Relaxed structures: P63/mmc Mg(0001) on Cmcm FeAl6(111)

17 cells of Mg(0001) on 3 of FeAl6(111), with [7-5-20] along [10-1]; the film is strained by +2.3% and −2.4% in the plane and +0.1% along its normal. The learned potential PET-MAD placed the film on the substrate, for up to three pairs of terminations. DFT then relaxed up to 6 Å on each side of the interface, with the rest of the substrate held and the rest of the film rigid, and the same atoms of each slab alone.

The interface (Al108Fe18Mg85), relaxed in r2SCAN+rVV10:
211
Lattice="5.5664 9.9193 0 -9.0632 9.9193 0 0 0 38.4" pbc="T T F"
Al -3.543 6.612 7.35
Al 1.333 6.612 7.35
Al -4.941 9.162 7.349
Al -0.064 9.162 7.349
Al 4.812 9.162 7.349
Al -2.853 16.532 7.35
Al -0.16 2.34 7.547
Al -4.347 12.259 7.547
Al 0.53 12.259 7.547
Al -2.49 3.994 7.63
Al -6.677 13.914 7.63
Al -1.8 13.914 7.63
Al -6.793 11.16 7.7
Al -1.917 11.16 7.7
Al 2.96 11.16 7.7
Fe -7.45 8.796 7.965
Fe -2.573 8.796 7.965
Fe 2.303 8.796 7.965
Al -6.074 6.941 8.464
Al -1.197 6.941 8.464
Al 3.679 6.941 8.464
Al -0.036 4.702 8.755
Al -4.223 14.621 8.755
Al 0.654 14.621 8.755
Al -8.515 10.389 9.527
Al -3.639 10.389 9.527
Al 1.238 10.389 9.527
Fe 1.191 2.861 9.623
Fe -2.995 12.78 9.623
Fe 1.881 12.78 9.623
Al -6.111 9.232 9.817
Al -1.234 9.232 9.817
Al 3.642 9.232 9.817
Al -3.601 7.646 9.921
Al 1.275 7.646 9.921
Al -2.912 17.566 9.921
Al -1.276 2.459 10.132
Al -2.472 5.072 10.116
Al 2.405 5.072 10.116
Al -5.463 12.379 10.132
Al -0.587 12.378 10.132
Al -1.782 14.991 10.116
Al -5.704 6.861 11.44
Al -0.827 6.861 11.44
Al -5.014 16.78 11.44
Al 0.371 4.29 11.512
Al -3.816 14.209 11.512
Al 1.061 14.209 11.512
Al -7.445 11.651 11.798
Al -2.569 11.651 11.798
Al 2.308 11.651 11.798
Al -4.958 10.077 11.889
Al -0.081 10.076 11.889
Al 4.795 10.076 11.889
Fe -3.328 6.49 12.083
Fe 1.549 6.49 12.083
Fe -2.638 16.41 12.083
Al -7.389 8.899 12.207
Al -2.513 8.899 12.207
Al 2.364 8.899 12.207
Al -2.02 4.615 12.747
Al -6.207 14.535 12.747
Al -1.33 14.535 12.747
Al -0.787 2.433 13.159
Al -4.973 12.352 13.159
Al -0.097 12.352 13.159
Al -4.468 8.059 13.684
Al 0.422 8.058 13.721
Al -3.773 17.982 13.724
Fe -8.535 10.475 13.849
Fe -3.643 10.473 13.839
Fe 1.218 10.478 13.86
Al -2.003 6.903 14.035
Al -1.324 16.807 14.003
Al -4.41 5.307 14.113
Al 0.487 5.31 14.127
Al 2.872 6.879 14.05
Al -3.726 15.2 14.08
Al -7.37 12.645 14.373
Al -2.461 12.657 14.415
Al 2.382 12.677 14.372
Al -6.143 10.084 14.463
Al -1.264 10.077 14.473
Al 3.591 10.113 14.453
Al -5.768 14.375 15.696
Al -0.351 1.949 15.762
Al -1.521 4.534 15.768
Al -4.507 11.86 15.781
Al 0.321 11.895 15.783
Al -0.853 14.499 15.807
Al -3.335 9.234 15.955
Al -8.2 9.307 16.037
Al 1.54 9.28 16.038
Al -5.686 7.631 16.061
Al -0.771 7.707 16.124
Al 4.019 7.911 16.105
Fe 0.854 4.125 16.31
Fe -3.368 14.103 16.269
Fe 1.562 14.086 16.312
Al -2.652 16.498 16.341
Al -3.229 6.521 16.431
Al 1.653 6.514 16.507
Al 2.799 12.169 16.997
Al -6.959 12.148 17.061
Al -2.083 12.303 17.172
Al -5.709 9.971 17.351
Al -0.867 10.048 17.432
Al 4.161 10.126 17.663
Al -4.654 15.699 17.804
Fe -4.375 8.137 17.904
Al -0.296 5.763 18.092
Fe 0.476 8.172 18.111
Fe -3.696 18.005 18.059
Al -4.994 5.753 18.161
Al 0.357 13.006 18.233
Al -0.263 2.862 18.279
Al -4.567 12.949 18.258
Al -2.577 4.484 18.386
Al 2.095 4.528 18.425
Al -2.125 14.702 18.36
Al -6.825 7.62 18.49
Al -2.071 7.856 18.524
Al -3.351 10.357 18.497
Al 1.504 10.448 18.527
Al 2.866 7.898 18.555
Al -8.036 10.164 18.66
Mg 3.295 11.959 20.366
Mg -4.231 7.738 20.546
Mg -5.265 10.653 20.531
Mg -3.745 16.056 20.493
Mg 4.397 9.085 20.609
Mg -2.82 12.851 20.592
Mg 2.001 6.378 20.725
Mg -0.161 4.286 20.757
Mg -1.797 9.918 20.786
Mg -0.764 15.252 20.768
Mg -0.949 7.059 20.88
Mg 1.244 9.2 20.894
Mg 0.291 12.196 20.9
Mg -5.854 13.591 20.861
Mg 0.866 1.599 20.978
Mg -3.359 4.83 20.969
Mg -7.345 8.482 21.021
Mg 3.791 7.162 23.2
Mg -3.38 11.211 23.229
Mg 1.639 4.759 23.341
Mg -2.463 8.275 23.308
Mg -5.504 8.93 23.312
Mg 2.866 10.098 23.277
Mg -1.204 13.513 23.304
Mg -4.261 14.172 23.307
Mg -2.183 16.483 23.33
Mg -0.606 2.509 23.359
Mg -1.508 5.383 23.376
Mg -4.658 6.005 23.351
Mg 0.686 7.655 23.4
Mg -8.699 9.523 23.407
Mg -0.258 10.559 23.368
Mg -6.437 11.822 23.369
Mg 1.902 12.965 23.372
Mg -0.073 4.227 25.897
Mg -3.188 4.81 25.897
Mg 2.097 6.561 25.897
Mg -1.018 7.144 25.897
Mg -4.133 7.728 25.897
Mg -7.247 8.311 25.897
Mg 4.267 8.895 25.897
Mg 1.153 9.478 25.897
Mg -1.962 10.062 25.897
Mg -5.077 10.645 25.897
Mg -8.192 11.229 25.897
Mg 3.323 11.812 25.897
Mg 0.208 12.396 25.897
Mg -2.907 12.979 25.897
Mg -6.022 13.563 25.897
Mg -0.736 15.313 25.897
Mg -3.851 15.897 25.897
Mg -0.537 2.468 28.493
Mg 1.634 4.803 28.493
Mg -1.481 5.386 28.493
Mg -4.596 5.969 28.493
Mg 3.804 7.136 28.493
Mg 0.689 7.72 28.493
Mg -2.426 8.303 28.493
Mg -5.541 8.887 28.493
Mg 2.859 10.054 28.493
Mg -0.255 10.637 28.493
Mg -3.37 11.221 28.493
Mg -6.485 11.804 28.493
Mg 1.915 12.971 28.493
Mg -1.2 13.555 28.493
Mg -4.315 14.138 28.493
Mg -2.144 16.472 28.493
Mg -3.089 19.39 28.493
Mg -0.072 4.227 31.108
Mg -3.187 4.811 31.108
Mg 2.099 6.561 31.108
Mg -1.016 7.145 31.108
Mg -4.131 7.728 31.108
Mg -7.246 8.312 31.108
Mg 4.269 8.895 31.108
Mg 1.154 9.479 31.108
Mg -1.961 10.062 31.108
Mg -5.076 10.646 31.108
Mg -8.19 11.229 31.108
Mg 3.324 11.813 31.108
Mg 0.21 12.396 31.108
Mg -2.905 12.98 31.108
Mg -6.02 13.563 31.108
Mg -0.735 15.314 31.108
Mg -3.85 15.897 31.108

The strained slab of P63/mmc Mg(0001) alone (Mg85), relaxed in r2SCAN+rVV10:
85
Lattice="5.5664 9.9193 0 -9.0632 9.9193 0 0 0 24" pbc="T T F"
Mg -0.047 4.23 6.789
Mg -3.16 4.813 6.8
Mg 2.122 6.564 6.789
Mg -0.992 7.147 6.795
Mg -4.106 7.731 6.793
Mg -7.222 8.312 6.803
Mg 4.291 8.898 6.794
Mg 1.179 9.483 6.796
Mg -1.935 10.065 6.79
Mg -5.051 10.649 6.791
Mg -8.167 11.229 6.801
Mg 3.349 11.816 6.791
Mg 0.233 12.4 6.797
Mg -2.881 12.982 6.796
Mg -5.996 13.565 6.799
Mg -0.711 15.316 6.793
Mg -3.828 15.9 6.796
Mg -0.524 2.474 9.406
Mg 1.644 4.807 9.408
Mg -1.468 5.393 9.412
Mg -4.585 5.977 9.407
Mg 3.812 7.142 9.409
Mg 0.701 7.727 9.41
Mg -2.414 8.311 9.409
Mg -5.529 8.893 9.409
Mg -8.645 9.475 9.411
Mg 2.87 10.061 9.41
Mg -0.246 10.644 9.41
Mg -3.359 11.227 9.409
Mg -6.473 11.809 9.41
Mg 1.927 12.978 9.409
Mg -1.189 13.562 9.41
Mg -4.304 14.145 9.411
Mg -2.135 16.478 9.411
Mg -0.048 4.229 12
Mg -3.163 4.812 12
Mg 2.122 6.563 12
Mg -0.993 7.146 12
Mg -4.108 7.73 12
Mg -7.223 8.313 12
Mg 4.292 8.897 12
Mg 1.177 9.48 12
Mg -1.937 10.064 12
Mg -5.052 10.647 12
Mg -8.167 11.231 12
Mg 3.348 11.814 12
Mg 0.233 12.398 12
Mg -2.882 12.981 12
Mg -5.997 13.565 12
Mg -0.712 15.315 12
Mg -3.826 15.899 12
Mg -0.512 2.47 14.595
Mg 1.659 4.804 14.595
Mg -1.456 5.388 14.595
Mg -4.571 5.971 14.595
Mg 3.829 7.138 14.595
Mg 0.714 7.722 14.595
Mg -2.401 8.305 14.595
Mg -5.516 8.889 14.595
Mg -8.631 9.472 14.595
Mg 2.884 10.056 14.595
Mg -0.231 10.639 14.595
Mg -3.345 11.223 14.595
Mg -6.46 11.806 14.595
Mg 1.94 12.973 14.595
Mg -1.175 13.557 14.595
Mg -4.29 14.14 14.595
Mg -2.12 16.474 14.595
Mg -0.047 4.229 17.211
Mg -3.162 4.813 17.211
Mg 2.124 6.563 17.211
Mg -0.991 7.147 17.211
Mg -4.106 7.73 17.211
Mg -7.221 8.314 17.211
Mg 4.294 8.897 17.211
Mg 1.179 9.481 17.211
Mg -1.936 10.064 17.211
Mg -5.051 10.648 17.211
Mg -8.165 11.231 17.211
Mg 3.349 11.815 17.211
Mg 0.235 12.398 17.211
Mg -2.88 12.982 17.211
Mg -5.995 13.565 17.211
Mg -0.71 15.316 17.211
Mg -3.825 15.899 17.211
